Relaxed structures: P63/mmc Ti(10-10) on Immm Nb3B4(001)

3 cells of Ti(10-10) on 4 of Nb3B4(001), with [0001] along [110]; the film is strained by +4.5% and −2.8% in the plane and −1.3% along its normal. The learned potential PET-MAD placed the film on the substrate, for up to three pairs of terminations. DFT then relaxed up to 6 Å on each side of the interface, with the rest of the substrate held and the rest of the film rigid, and the same atoms of each slab alone.

The interface (B32Nb24Ti30), relaxed in r2SCAN+rVV10:
86
Lattice="3.1411 3.2982 0 -6.2822 6.5964 0 0 0 38.4" pbc="T T F"
Nb -0.002 1.648 6.933
Nb -3.143 4.947 6.933
Nb -0.002 4.947 6.933
Nb -3.143 8.245 6.933
B -1.572 3.294 7.638
B 1.569 3.294 7.638
B -4.713 6.593 7.638
B -1.572 6.593 7.638
B -0.002 3.297 8.579
B 3.139 3.297 8.579
B -3.143 6.595 8.579
B -0.002 6.595 8.579
Nb 1.568 1.648 9.481
Nb -1.573 4.946 9.481
Nb 1.568 4.946 9.481
Nb -1.573 8.244 9.481
B -0.003 3.297 10.382
B 3.138 3.297 10.382
B -3.144 6.596 10.382
B -0.003 6.596 10.382
B -1.572 3.299 11.335
B 1.569 3.299 11.335
B -4.713 6.597 11.335
B -1.572 6.597 11.335
Nb 0 1.649 12.067
Nb -3.141 4.947 12.067
Nb 0 4.947 12.067
Nb -3.141 8.245 12.067
Nb -1.57 3.298 13.895
Nb 1.57 3.298 13.895
Nb -4.712 6.596 13.895
Nb -1.571 6.596 13.895
B 0.003 1.645 14.627
B 0 4.947 14.627
B -3.144 4.951 14.627
B -3.141 8.245 14.637
B -4.713 4.95 15.603
B 1.571 4.943 15.592
B -1.571 4.951 15.592
B -4.709 8.243 15.603
Nb 0.006 3.295 16.483
Nb -6.272 6.595 16.498
Nb -3.15 6.598 16.498
Nb -0.006 6.6 16.483
B 1.57 4.937 17.397
B -4.718 4.96 17.437
B -1.569 4.957 17.397
B -4.705 8.232 17.437
B 0.001 4.947 18.344
B -3.141 8.245 18.32
B 0.014 1.647 18.371
B -3.154 4.949 18.372
Nb -1.57 3.298 19.033
Nb 1.571 3.321 19.098
Nb -1.57 6.574 19.099
Nb -4.711 6.596 19.221
Ti -0.247 1.924 20.9
Ti -2.889 4.67 20.901
Ti 0.002 4.947 21.084
Ti 2.051 2.788 21.825
Ti -2.042 7.105 21.827
Ti -4.707 6.596 21.957
Ti -1.566 3.298 23.193
Ti 0.374 1.255 23.636
Ti -3.504 5.343 23.637
Ti -3.137 8.247 24.082
Ti 0.964 3.918 24.163
Ti -0.955 5.978 24.165
Ti -0.516 2.196 25.953
Ti -2.611 4.395 25.953
Ti -4.705 6.593 25.953
Ti 2.101 2.75 26.706
Ti 0.007 4.949 26.706
Ti -2.087 7.148 26.706
Ti 0.529 1.093 28.452
Ti -1.565 3.292 28.452
Ti -3.659 5.491 28.452
Ti 1.053 3.845 29.177
Ti -1.041 6.044 29.177
Ti -3.135 8.243 29.177
Ti -0.519 2.193 30.821
Ti -2.613 4.391 30.821
Ti -4.707 6.59 30.821
Ti 2.096 2.743 31.556
Ti 0.002 4.942 31.556
Ti -2.092 7.141 31.556

The strained slab of P63/mmc Ti(10-10) alone (Ti30), relaxed in r2SCAN+rVV10:
30
Lattice="3.1411 3.2982 0 -6.2822 6.5964 0 0 0 24" pbc="T T F"
Ti -0.505 2.188 6.689
Ti -2.599 4.387 6.689
Ti -4.693 6.586 6.689
Ti 2.113 2.74 7.439
Ti 0.019 4.938 7.439
Ti -2.075 7.137 7.439
Ti 0.545 1.09 9.131
Ti -1.549 3.289 9.131
Ti -3.643 5.488 9.131
Ti 1.068 3.84 9.862
Ti -1.026 6.039 9.862
Ti -3.12 8.238 9.862
Ti -0.5 2.188 11.621
Ti -2.594 4.387 11.621
Ti -4.688 6.586 11.621
Ti 2.118 2.743 12.374
Ti 0.024 4.941 12.374
Ti -2.07 7.14 12.374
Ti 0.546 1.086 14.12
Ti -1.548 3.285 14.12
Ti -3.642 5.484 14.12
Ti 1.07 3.837 14.845
Ti -1.024 6.036 14.845
Ti -3.118 8.235 14.845
Ti -0.502 2.185 16.489
Ti -2.596 4.384 16.489
Ti -4.69 6.583 16.489
Ti 2.113 2.736 17.224
Ti 0.019 4.934 17.224
Ti -2.075 7.133 17.224
